Relaxed crystal structures

LaF3 (R-3c), relaxed in r2SCAN:
{"group": "R-3c", "cell": {"a": 6.44, "c": 9.392}, "sites": [["La", "6a", 0, 0, 0.25], ["F", "18e", 0.3667, 0, 0.25]]}

LaF3 (P63/m), relaxed in PBE0:
{"group": "P6_3/m", "cell": {"a": 6.288, "c": 3.885}, "sites": [["La", "2c", "1/3", "2/3", 0.25], ["F", "6h", 0.4157, 0.3298, 0.25]]}

LaF3 (P63/mmc), relaxed in PBE0:
{"group": "P6_3/mmc", "cell": {"a": 4.161, "c": 7.348}, "sites": [["La", "2c", "1/3", "2/3", 0.25], ["F", "2b", 0, 0, 0.25], ["F", "4f", "1/3", "2/3", 0.5794]]}

LaF4 (P-6), relaxed in r2SCAN:
{"group": "P-6", "cell": {"a": 6.463, "c": 3.889}, "sites": [["La", "1c", "1/3", "2/3", 0], ["La", "1f", "2/3", "1/3", 0.5], ["F", "3j", 0.4351, 0.3493, 0], ["F", "3k", 0.575, 0.6626, 0.5], ["F", "2g", 0, 0, 0.1794]]}

LaOF (F-43m), relaxed in r2SCAN:
{"group": "F-43m", "cell": {"a": 5.615}, "sites": [["La", "4a", 0, 0, 0], ["O", "4c", 0.25, 0.25, 0.25], ["F", "4b", 0.5, 0.5, 0.5]]}
